Relaxed structures from a DFT study of Ag on C's site in C (Fd-3m)

They can include metastable forms and reference structures, such as a clean host or a free molecule. Learned potentials proposed many of the starting structures, and made any amorphous part.

A periodic cell (AgC255, charge -1), relaxed in r2SCAN:
256
Lattice="-7.1201 7.1201 7.1201 7.1201 -7.1201 7.1201 7.1201 7.1201 -7.1201" pbc="T T T"
C 6.226 6.227 -6.226
C 7.114 5.345 -5.34
C 5.338 7.12 -5.339
C 6.228 4.45 -4.449
C 4.451 6.23 -4.448
C 3.561 3.56 -3.558
C 7.118 3.56 -3.561
C 5.34 5.34 -3.56
C 3.567 7.127 -3.558
C 2.673 2.673 -2.668
C 4.451 4.45 -2.671
C 8.006 4.453 -2.674
C 2.684 6.245 -2.67
C 6.229 6.23 -2.672
C 4.453 8.013 -2.671
C 2.672 9.788 -2.671
C 3.56 1.781 -1.782
C 1.795 3.572 -1.774
C 5.341 3.553 -1.787
C 8.902 3.558 -1.784
C 3.565 5.345 -1.78
C 7.12 5.335 -1.786
C 1.786 7.128 -1.778
C 5.341 7.12 -1.781
C 3.561 8.902 -1.781
C 2.671 0.894 -0.891
C 6.229 0.892 -0.892
C 9.758 0.886 -0.858
C 13.343 0.891 -0.887
C 0.922 2.674 -0.858
C 4.451 2.668 -0.892
C 8.008 2.666 -0.891
C 6.229 4.435 -0.904
C 2.678 4.455 -0.886
C 0.896 6.243 -0.884
C 4.453 6.227 -0.893
C 8.014 6.225 -0.899
C 2.67 8.014 -0.891
C 6.231 8.007 -0.893
C 3.558 0.008 -0.006
C 7.116 0.002 0.002
C 10.674 -0.012 0.016
C 14.236 0.002 -0.002
C 1.795 1.785 0.016
C 5.34 1.78 -0.002
C 8.884 1.775 0.016
C 0.006 3.572 0.016
C 3.564 3.558 0.002
C 7.121 3.552 -0.006
C 1.784 5.345 0.005
C 5.344 5.313 -0.024
C 0.001 7.128 0.006
C 3.564 7.122 0.002
C 7.126 7.108 -0.016
C 1.764 8.905 -0.015
C 6.229 6.18 0.847
C 2.664 -0.877 0.884
C 6.228 -0.881 0.886
C 9.786 -0.895 0.899
C 0.889 0.894 0.891
C 4.449 0.893 0.888
C 8.001 0.891 0.898
C 11.568 0.887 0.894
C -0.889 2.673 0.894
C 2.678 2.669 0.899
C 6.23 2.666 0.888
C 9.79 2.666 0.891
C 4.452 4.441 0.886
C 8.016 4.437 0.884
C 0.893 4.455 0.899
C -0.891 6.245 0.905
C 2.674 6.232 0.894
C 0.888 8.014 0.891
C 4.457 8.011 0.888
C -0.891 9.788 0.893
C 2.638 9.794 0.858
C 0.881 11.575 0.886
C 5.366 7.061 1.738
C 3.55 -1.755 1.77
C 7.119 -1.771 1.781
C 10.68 -1.785 1.786
C 1.773 0.008 1.779
C 5.338 0.006 1.779
C 8.898 0.002 1.784
C -0.002 1.781 1.781
C 3.563 1.781 1.784
C 7.116 1.778 1.784
C 10.681 1.779 1.781
C -1.779 3.56 1.781
C 1.781 3.558 1.784
C 5.341 3.554 1.779
C 8.906 3.552 1.779
C -0.001 5.345 1.786
C 3.561 5.331 1.781
C 7.13 5.315 1.77
C -1.779 7.127 1.788
C 1.782 7.123 1.784
C -0.001 8.902 1.782
C 3.532 8.931 1.752
C -1.782 10.673 1.788
C 1.764 10.692 1.774
C 6.42 7.776 2.479
C 9.793 -2.667 2.674
C 2.627 -2.62 2.671
C 6.23 -2.647 2.67
C 0.875 -0.875 2.671
C 4.447 -0.878 2.667
C 8.014 -0.881 2.672
C -0.894 0.893 2.671
C 2.668 0.893 2.67
C 6.229 0.893 2.671
C 9.792 0.892 2.671
C -2.667 2.667 2.671
C 0.887 2.668 2.671
C 4.451 2.667 2.671
C 8.011 2.667 2.67
C -0.891 4.45 2.672
C 2.665 4.441 2.672
C 6.233 4.438 2.667
C -2.669 6.23 2.671
C 0.886 6.227 2.674
C 4.449 6.207 2.67
C 8.053 6.18 2.671
C -0.891 8.013 2.674
C 2.667 8.011 2.677
C -2.67 9.787 2.674
C 0.886 9.793 2.669
C 3.518 -3.501 3.534
C 7.161 7.061 3.534
C 7.161 -3.501 3.586
C 1.756 -1.753 3.556
C 5.34 -1.765 3.56
C 8.924 -1.753 3.565
C -0.008 0.007 3.559
C 3.558 0.006 3.559
C 7.121 0.006 3.561
C -1.78 1.78 3.56
C 1.778 1.78 3.56
C 5.34 1.78 3.56
C 8.902 1.78 3.56
C -3.553 3.553 3.559
C -0.008 3.553 3.562
C 3.558 3.554 3.561
C 7.121 3.554 3.559
C -1.78 5.34 3.56
C 1.756 5.313 3.565
C 5.34 5.325 3.56
C 8.924 5.313 3.556
C -3.559 7.12 3.559
C -0.002 7.12 3.562
C 3.518 7.061 3.586
C -1.78 8.9 3.56
C 1.778 8.9 3.56
C 8.053 -2.62 4.45
C 2.665 -0.881 4.448
C 0.887 0.892 4.449
C 4.451 0.893 4.449
C -0.894 2.667 4.45
C 6.229 2.667 4.449
C -2.669 4.45 4.449
C 0.875 4.435 4.45
C 8.014 4.441 4.448
C -4.447 6.227 4.446
C -0.892 6.23 4.449
C 2.627 6.18 4.449
C -2.67 8.013 4.447
C -0.891 9.787 4.447
C 2.667 9.789 4.443
C 4.449 -2.647 4.451
C 6.233 -0.878 4.453
C 8.011 0.893 4.45
C 2.668 2.667 4.45
C 4.447 4.438 4.453
C 6.23 6.207 4.451
C 0.886 8.007 4.452
C 6.42 -4.216 4.641
C 4.259 7.776 4.641
C 3.561 -1.771 5.339
C 1.781 0.002 5.336
C 5.341 0.006 5.342
C -0.002 1.779 5.34
C 3.563 1.778 5.337
C 7.116 1.782 5.337
C -1.782 3.56 5.339
C 1.773 3.552 5.342
C 5.338 3.554 5.342
C 8.898 3.558 5.336
C -3.56 5.345 5.334
C -0.006 5.335 5.34
C 7.119 5.331 5.339
C -1.782 7.127 5.333
C 1.764 7.108 5.346
C -0.001 8.899 5.339
C 7.147 -5.309 5.368
C 5.366 -3.501 5.383
C 7.13 -1.755 5.35
C 3.55 5.315 5.35
C 5.314 7.061 5.382
C 3.532 8.869 5.368
C 4.457 -4.451 6.233
C 2.674 -2.672 6.226
C 4.452 -0.881 6.235
C 2.678 0.891 6.222
C 6.23 0.893 6.232
C -2.672 2.673 6.227
C 0.889 2.666 6.229
C 4.449 2.667 6.232
C 8.001 2.669 6.222
C 2.664 4.437 6.236
C 6.228 4.441 6.235
C -4.454 4.455 6.221
C -0.894 4.453 6.227
C -2.67 6.245 6.216
C 0.881 6.225 6.234
C 8.006 6.232 6.226
C 6.229 -2.62 6.274
C 4.45 6.18 6.273
C 5.34 -5.34 7.122
C 3.564 -3.562 7.118
C 1.784 -1.785 7.116
C 5.344 -1.753 7.144
C 3.564 0.002 7.119
C -1.78 1.78 7.119
C 1.795 1.775 7.105
C 5.34 1.78 7.122
C -3.566 3.572 7.105
C -0.004 3.558 7.122
C 3.558 3.552 7.126
C 7.116 3.558 7.119
C -5.345 5.345 7.116
C 1.775 5.335 7.125
C 5.335 5.313 7.144
C -1.785 5.367 7.096
C 4.453 -2.667 8.014
C 2.678 -0.895 8.006
C 0.922 0.886 7.978
C 4.451 0.892 8.013
C -0.897 2.669 8.008
C 2.671 2.666 8.011
C 0.886 4.448 8.014
C 4.45 4.435 8.025
C -2.67 4.5 7.967
C 3.565 -1.785 8.9
C 1.795 -0.012 8.894
C 0.027 1.749 8.872
C 3.56 1.779 8.902
C -1.806 3.619 8.858
C 1.777 3.558 8.904
C -2.861 2.904 9.6
C 2.684 -2.685 9.791
C 2.673 0.887 9.789
C 0.892 2.669 9.797
Ag -1.78 1.78 10.68
C 1.781 1.78 10.68
C 0.892 0.891 11.563
C 1.777 0.002 12.456

A periodic cell (AgC255, charge -1), relaxed in HSE06:
256
Lattice="-7.0907 7.0907 7.0907 7.0907 -7.0907 7.0907 7.0907 7.0907 -7.0907" pbc="T T T"
C 6.2 6.201 -6.201
C 7.085 5.323 -5.317
C 5.316 7.09 -5.317
C 6.202 4.431 -4.43
C 4.432 6.205 -4.43
C 3.546 3.546 -3.544
C 7.089 3.546 -3.546
C 5.317 5.318 -3.545
C 3.552 7.098 -3.544
C 2.661 2.662 -2.657
C 4.433 4.431 -2.66
C 7.973 4.435 -2.662
C 2.673 6.22 -2.659
C 6.203 6.205 -2.66
C 4.435 7.98 -2.659
C 2.661 9.748 -2.66
C 3.545 1.774 -1.774
C 5.319 3.538 -1.78
C 8.865 3.543 -1.776
C 1.787 3.557 -1.767
C 3.55 5.323 -1.773
C 7.09 5.313 -1.778
C 1.778 7.098 -1.771
C 5.319 7.09 -1.773
C 3.547 8.865 -1.773
C 10.608 1.744 -1.745
C 2.659 0.89 -0.887
C 6.203 0.888 -0.889
C 9.718 0.882 -0.855
C 13.288 0.887 -0.885
C 0.917 2.663 -0.855
C 4.432 2.657 -0.889
C 7.976 2.655 -0.887
C 2.667 4.437 -0.882
C 6.203 4.416 -0.901
C 0.892 6.217 -0.88
C 4.435 6.201 -0.889
C 7.98 6.199 -0.894
C 2.659 7.981 -0.887
C 6.205 7.974 -0.889
C 3.543 0.008 -0.006
C 7.087 0.002 0.001
C 10.63 -0.012 0.015
C 14.177 0.002 -0.002
C 1.787 1.777 0.016
C 5.317 1.773 -0.002
C 8.848 1.768 0.016
C 3.548 3.543 0.001
C 7.092 3.538 -0.006
C 0.005 3.557 0.015
C 1.776 5.323 0.004
C 5.321 5.29 -0.024
C 8.867 5.313 -0.004
C 0.001 7.098 0.006
C 3.548 7.093 0.002
C 7.096 7.079 -0.014
C 1.757 8.868 -0.015
C 6.203 6.154 0.843
C 2.653 -0.873 0.881
C 6.202 -0.877 0.882
C 9.746 -0.891 0.895
C 0.885 0.89 0.888
C 4.431 0.89 0.885
C 7.968 0.887 0.895
C 11.521 0.883 0.889
C -0.886 2.662 0.889
C 2.667 2.658 0.895
C 6.204 2.656 0.885
C 9.75 2.655 0.887
C 0.889 4.437 0.895
C 4.433 4.422 0.882
C 7.982 4.419 0.881
C -0.887 6.22 0.901
C 2.662 6.206 0.89
C 0.885 7.981 0.887
C 4.438 7.978 0.885
C -0.888 9.748 0.889
C 2.627 9.754 0.855
C 0.877 11.527 0.883
C 5.341 7.03 1.729
C 3.517 8.892 1.745
C 7.09 -1.763 1.773
C 10.636 -1.777 1.778
C 3.535 -1.749 1.763
C 1.766 0.008 1.772
C 5.316 0.006 1.771
C 8.862 0.002 1.777
C -0.002 1.774 1.773
C 3.548 1.774 1.776
C 7.087 1.771 1.776
C 10.637 1.771 1.773
C -1.772 3.546 1.774
C 1.773 3.543 1.777
C 5.319 3.539 1.771
C 8.869 3.538 1.772
C -0.001 5.323 1.778
C 3.545 5.308 1.773
C 7.1 5.294 1.763
C -1.772 7.098 1.781
C 1.774 7.093 1.777
C -0.001 8.865 1.775
C -1.775 10.629 1.781
C 1.758 10.648 1.767
C 6.393 7.742 2.47
C 9.752 -2.656 2.663
C 2.615 -2.609 2.66
C 6.205 -2.636 2.658
C 0.871 -0.871 2.66
C 4.428 -0.875 2.657
C 7.981 -0.877 2.661
C -0.89 0.889 2.66
C 2.657 0.89 2.659
C 6.203 0.889 2.66
C 9.752 0.888 2.66
C -2.656 2.656 2.66
C 0.883 2.657 2.66
C 4.432 2.656 2.66
C 7.978 2.656 2.659
C -0.888 4.431 2.661
C 2.654 4.422 2.661
C 6.207 4.42 2.657
C -2.658 6.205 2.66
C 0.883 6.201 2.663
C 4.43 6.181 2.658
C 8.02 6.154 2.66
C -0.887 7.98 2.663
C 2.657 7.978 2.666
C -2.659 9.747 2.663
C 0.883 9.753 2.658
C 3.501 -3.485 3.522
C 5.317 -1.758 3.546
C 1.748 -1.745 3.542
C 8.887 -1.745 3.549
C -0.008 0.007 3.544
C 3.543 0.006 3.545
C 7.092 0.006 3.547
C -1.773 1.773 3.546
C 1.77 1.773 3.546
C 5.317 1.773 3.546
C 8.865 1.773 3.546
C -3.538 3.538 3.544
C -0.008 3.538 3.547
C 3.543 3.539 3.547
C 7.092 3.539 3.545
C -1.773 5.318 3.546
C 1.748 5.29 3.549
C 5.317 5.303 3.546
C 8.887 5.29 3.542
C 7.133 7.03 3.522
C -3.545 7.09 3.544
C -0.002 7.09 3.547
C -1.773 8.863 3.546
C 1.771 8.863 3.546
C 7.133 -3.485 3.569
C 3.501 7.03 3.569
C 4.43 -2.636 4.433
C 8.02 -2.609 4.431
C 2.654 -0.877 4.43
C 6.207 -0.875 4.435
C 0.883 0.888 4.431
C 4.432 0.889 4.431
C 7.978 0.89 4.432
C -0.89 2.656 4.431
C 2.657 2.656 4.432
C 6.203 2.656 4.431
C -2.659 4.431 4.43
C 0.871 4.417 4.432
C 4.428 4.42 4.435
C 7.981 4.422 4.43
C -4.429 6.201 4.428
C -0.888 6.205 4.431
C 2.615 6.154 4.431
C 6.205 6.181 4.433
C -2.659 7.98 4.428
C 0.883 7.974 4.433
C -0.887 9.747 4.428
C 2.657 9.749 4.425
C 6.393 -4.197 4.622
C 4.242 7.742 4.622
C 7.118 -5.289 5.346
C 3.545 -1.763 5.318
C 7.1 -1.749 5.328
C 1.773 0.002 5.315
C 5.319 0.006 5.32
C -0.002 1.771 5.318
C 3.548 1.771 5.315
C 7.087 1.774 5.315
C -1.774 3.546 5.317
C 1.766 3.538 5.32
C 5.316 3.539 5.32
C 8.862 3.543 5.315
C -3.546 5.323 5.313
C -0.006 5.313 5.318
C 3.535 5.294 5.328
C 7.09 5.308 5.318
C -1.775 7.098 5.311
C 1.758 7.079 5.324
C -0.001 8.862 5.316
C 5.341 -3.484 5.362
C 5.294 7.03 5.362
C 4.438 -4.432 6.206
C 2.662 -2.66 6.201
C 6.203 -2.609 6.248
C 4.433 -0.877 6.209
C 2.666 0.887 6.197
C 6.204 0.89 6.206
C -2.661 2.662 6.202
C 0.885 2.655 6.204
C 4.431 2.656 6.206
C 7.968 2.658 6.197
C -4.436 4.437 6.196
C -0.891 4.435 6.201
C 2.653 4.419 6.21
C 6.202 4.422 6.209
C -2.659 6.22 6.19
C 0.877 6.199 6.208
C 4.432 6.154 6.248
C 7.973 6.206 6.201
C 5.317 -5.318 7.092
C 3.548 -3.547 7.089
C 5.321 -1.745 7.115
C 3.548 0.002 7.09
C -1.773 1.773 7.09
C 1.787 1.768 7.076
C 5.317 1.773 7.093
C -0.004 3.543 7.093
C 3.543 3.538 7.097
C 7.087 3.543 7.09
C -3.551 3.557 7.076
C -5.323 5.323 7.087
C -1.777 5.346 7.066
C 1.768 5.313 7.095
C 5.314 5.29 7.115
C 0.917 0.882 7.946
C -2.659 4.482 7.934
C 4.435 -2.656 7.98
C 2.667 -0.891 7.974
C 4.432 0.888 7.98
C -0.894 2.658 7.976
C 2.659 2.655 7.978
C 0.882 4.43 7.981
C 4.432 4.416 7.992
C 0.027 1.744 8.836
C -1.797 3.606 8.82
C 3.55 -1.777 8.864
C 1.787 -0.012 8.858
C 3.545 1.771 8.865
C 1.77 3.543 8.867
C -2.849 2.894 9.56
C 2.661 0.883 9.749
C 2.673 -2.674 9.75
C 0.887 2.658 9.757
Ag -1.773 1.773 10.636
C 1.773 1.773 10.636
C 0.887 0.887 11.516
C 1.77 0.002 12.405

A periodic cell (AgC255, charge -1, net moment 2 μB), relaxed in HSE06:
256
Lattice="-7.0907 7.0907 7.0907 7.0907 -7.0907 7.0907 7.0907 7.0907 -7.0907" pbc="T T T"
C 6.2 6.203 -6.201
C 7.084 5.322 -5.318
C 5.316 7.091 -5.315
C 6.201 4.432 -4.431
C 4.431 6.204 -4.43
C 3.546 3.545 -3.545
C 7.087 3.545 -3.547
C 5.317 5.318 -3.546
C 3.549 7.095 -3.544
C 2.662 2.66 -2.658
C 9.736 2.661 -2.655
C 4.432 4.43 -2.661
C 7.97 4.434 -2.662
C 2.668 6.214 -2.659
C 6.202 6.204 -2.662
C 4.433 7.978 -2.66
C 2.66 9.748 -2.66
C 3.546 1.773 -1.773
C 7.087 1.771 -1.772
C 5.318 3.536 -1.781
C 8.857 3.546 -1.772
C 1.786 3.552 -1.765
C 3.549 5.321 -1.774
C 7.089 5.313 -1.78
C 1.775 7.096 -1.772
C 5.319 7.09 -1.776
C 3.545 8.864 -1.774
C 10.583 1.757 -1.718
C 2.661 0.888 -0.885
C 6.201 0.886 -0.886
C 4.432 2.657 -0.888
C 7.97 2.656 -0.882
C 2.666 4.436 -0.882
C 6.202 4.414 -0.904
C 0.89 6.214 -0.881
C 4.434 6.2 -0.892
C 2.658 7.979 -0.889
C 9.703 0.889 -0.839
C 0.919 2.661 -0.85
C 3.544 0.005 -0.003
C 7.084 0 0.005
C 10.625 -0.006 0.019
C 1.79 1.776 0.019
C 5.316 1.772 0
C 8.837 1.769 0.026
C 3.549 3.544 0.003
C 7.089 3.538 -0.005
C 0.006 3.556 0.018
C 1.776 5.323 0.005
C 5.323 5.288 -0.031
C 0 7.097 0.005
C 3.548 7.092 -0.002
C 1.755 8.867 -0.017
C 6.204 6.152 0.833
C 2.653 -0.877 0.882
C 6.2 -0.884 0.886
C 9.743 -0.891 0.897
C 0.887 0.89 0.89
C 4.431 0.888 0.887
C 7.962 0.887 0.901
C 11.518 0.885 0.894
C -0.886 2.662 0.894
C 2.668 2.659 0.897
C 6.202 2.657 0.887
C 9.745 2.656 0.894
C 0.89 4.437 0.897
C 4.434 4.426 0.882
C 7.981 4.42 0.881
C -0.887 6.219 0.901
C 2.663 6.208 0.89
C 0.883 7.981 0.886
C 4.439 7.974 0.879
C 2.624 9.752 0.853
C 0.877 11.528 0.882
C 5.356 7.035 1.714
C 3.509 8.884 1.74
C 3.535 -1.756 1.766
C 7.087 -1.772 1.776
C 10.635 -1.776 1.778
C 1.768 0.006 1.773
C 5.316 0.002 1.773
C 8.858 0 1.779
C -0.001 1.774 1.776
C 3.549 1.774 1.778
C 7.083 1.771 1.78
C 10.635 1.771 1.777
C -1.772 3.546 1.777
C 1.776 3.546 1.778
C 5.318 3.543 1.772
C 8.867 3.539 1.775
C 0 5.323 1.779
C 3.548 5.318 1.775
C 7.101 5.297 1.761
C -1.772 7.098 1.78
C 1.771 7.094 1.776
C -0.003 8.865 1.773
C -1.775 10.631 1.778
C 1.756 10.646 1.766
C 6.199 -2.651 2.664
C 9.752 -2.659 2.661
C 2.616 -2.617 2.661
C 0.873 -0.873 2.659
C 4.428 -0.881 2.658
C 7.977 -0.884 2.663
C -0.889 0.889 2.661
C 2.659 0.889 2.659
C 6.201 0.888 2.662
C 9.749 0.886 2.662
C -2.656 2.656 2.662
C 0.886 2.659 2.661
C 4.433 2.658 2.661
C 7.976 2.657 2.661
C -0.887 4.432 2.662
C 2.658 4.429 2.661
C 6.207 4.426 2.655
C -2.657 6.205 2.661
C 0.883 6.204 2.663
C 4.44 6.2 2.657
C -0.888 7.98 2.662
C 2.651 7.982 2.664
C -2.659 9.748 2.661
C 0.88 9.753 2.658
C 3.497 -3.498 3.531
C 5.315 -1.766 3.548
C 8.88 -1.755 3.549
C 1.749 -1.75 3.542
C -0.007 0.006 3.544
C 3.545 0.003 3.544
C 7.09 0.002 3.548
C -1.773 1.772 3.546
C 1.773 1.774 3.545
C 5.318 1.773 3.545
C 8.863 1.772 3.547
C -3.538 3.537 3.545
C -0.005 3.541 3.547
C 3.546 3.545 3.546
C 7.091 3.543 3.545
C -1.773 5.318 3.547
C 1.755 5.301 3.549
C 5.319 5.315 3.543
C -3.544 7.09 3.545
C -0.003 7.091 3.548
Ag 5.355 8.825 3.519
C -1.774 8.863 3.545
C 1.765 8.865 3.548
C 7.12 -3.509 3.569
C 3.508 7.061 3.569
C 4.429 -2.646 4.435
C 8.01 -2.624 4.434
C 2.656 -0.88 4.429
C 6.205 -0.88 4.435
C 0.886 0.888 4.429
C 4.435 0.889 4.428
C 7.976 0.888 4.432
C -0.888 2.657 4.431
C 2.66 2.659 4.43
C 6.202 2.659 4.43
C -2.658 4.43 4.431
C 0.876 4.422 4.431
C 4.43 4.429 4.433
C 7.98 4.427 4.428
C -4.427 6.201 4.428
C -0.888 6.205 4.432
C 2.623 6.171 4.435
C 6.205 6.2 4.423
C -2.659 7.978 4.43
C 0.88 7.976 4.435
C -0.889 9.746 4.428
C 6.372 -4.224 4.642
C 4.223 7.809 4.643
C 3.545 -1.767 5.319
C 7.096 -1.755 5.329
C 1.777 0.001 5.311
C 5.319 0.003 5.319
C 0 1.772 5.315
C 3.554 1.772 5.309
C 7.086 1.774 5.314
C -1.774 3.545 5.317
C 1.77 3.542 5.317
C 5.317 3.545 5.318
C 8.86 3.544 5.314
C -3.545 5.321 5.314
C -0.005 5.315 5.319
C 3.538 5.305 5.326
C 7.088 5.318 5.314
C -1.775 7.095 5.314
C 1.755 7.085 5.329
C 7.121 -5.295 5.358
C 5.333 -3.493 5.372
C 5.294 7.06 5.358
C 6.199 -6.2 6.215
C 4.428 -4.428 6.22
C 2.659 -2.66 6.204
C 0.891 -0.892 6.192
C 4.434 -0.88 6.208
C -0.883 0.882 6.197
C 2.676 0.888 6.187
C 6.204 0.889 6.205
C -2.66 2.66 6.2
C 0.891 2.656 6.198
C 4.433 2.659 6.203
C 7.967 2.659 6.195
C -4.436 4.436 6.197
C -0.889 4.433 6.201
C 2.654 4.424 6.209
C 6.202 4.429 6.205
C -2.659 6.214 6.195
C 0.876 6.2 6.21
C 4.429 6.171 6.241
C 6.201 -2.613 6.251
C 7.087 -7.088 7.093
C 5.315 -5.316 7.099
C 3.544 -3.545 7.098
C 1.776 -1.777 7.087
C 5.321 -1.747 7.117
C 0.011 -0.012 7.068
C 3.552 0.001 7.086
C -1.771 1.771 7.086
C 1.803 1.768 7.06
C 5.318 1.774 7.091
C -0.002 3.542 7.089
C 3.546 3.542 7.094
C 7.085 3.546 7.087
C -3.553 3.552 7.077
C -5.323 5.322 7.087
C -1.777 5.336 7.074
C 1.768 5.314 7.095
C 5.314 5.301 7.109
C 0.938 0.886 7.924
C -2.661 4.466 7.943
C 4.434 -2.655 7.985
C 2.67 -0.891 7.972
C 4.434 0.888 7.978
C -0.884 2.651 7.969
C 2.664 2.656 7.973
C 6.202 2.659 7.977
C 0.883 4.428 7.98
C 4.431 4.422 7.987
C 0.056 1.734 8.804
C -1.794 3.581 8.831
C 3.551 -1.777 8.865
C 1.794 -0.011 8.851
C 3.547 1.772 8.863
C 1.773 3.542 8.865
C -0.654 0.654 9.507
C -2.86 2.86 9.579
C 0.935 -0.936 9.749
C 2.664 0.883 9.746
C 0.891 2.65 9.747
C 2.674 -2.675 9.752
C 1.8 -1.801 10.631
C 0.052 -0.053 10.596
C 1.775 1.771 10.634
C 0.89 0.886 11.514
C 1.772 0.002 12.405
C 0.882 -0.883 13.291
